Relaxed crystal structures

Cu3NbTe2Se2 (Cmm2), relaxed in HSE06+D3:
{"group": "Cmm2", "cell": {"a": 7.976, "b": 8.139, "c": 5.668}, "sites": [["Cu", "2a", 0, 0, 0], ["Cu", "4c", 0.25, 0.25, 0.4859], ["Nb", "2a", 0, 0, 0.4944], ["Te", "4d", 0.2706, 0, 0.7611], ["Se", "4e", 0, 0.2437, 0.2458]]}

Cu3NbTe2Se2 (Cmm2), relaxed in r2SCAN:
{"group": "Cmm2", "cell": {"a": 8.134, "b": 8.345, "c": 5.799}, "sites": [["Cu", "2a", 0, 0, 0], ["Cu", "4c", 0.25, 0.25, 0.487], ["Nb", "2a", 0, 0, 0.493], ["Te", "4d", 0.2664, 0, 0.7557], ["Se", "4e", 0, 0.2391, 0.2496]]}

Ga2TeSe2 (I41md), relaxed in HSE06+D3:
{"group": "I4_1md", "cell": {"a": 7.18, "c": 10.5}, "sites": [["Ga", "8b", 0, 0.2259, 0], ["Te", "4a", 0, 0, 0.5949], ["Se", "8b", 0, 0.2466, 0.2281]]}

Sc2TeSe2 (Immm), relaxed in HSE06+D3:
{"group": "Immm", "cell": {"a": 3.902, "b": 5.301, "c": 12.173}, "sites": [["Sc", "4i", 0, 0, 0.1705], ["Te", "2b", 0, 0.5, 0.5], ["Se", "4j", 0.5, 0, 0.32]]}

Sc2TeSe2 (Fddd), relaxed in HSE06+D3:
{"group": "Fddd", "origin": 2, "cell": {"a": 11.284, "b": 7.642, "c": 22.875}, "sites": [["Sc", "16g", 0.125, 0.125, 0.0385], ["Sc", "16g", 0.125, 0.125, 0.3759], ["Te", "16f", 0.125, 0.3966, 0.125], ["Se", "32h", 0.1143, 0.3766, 0.4568]]}
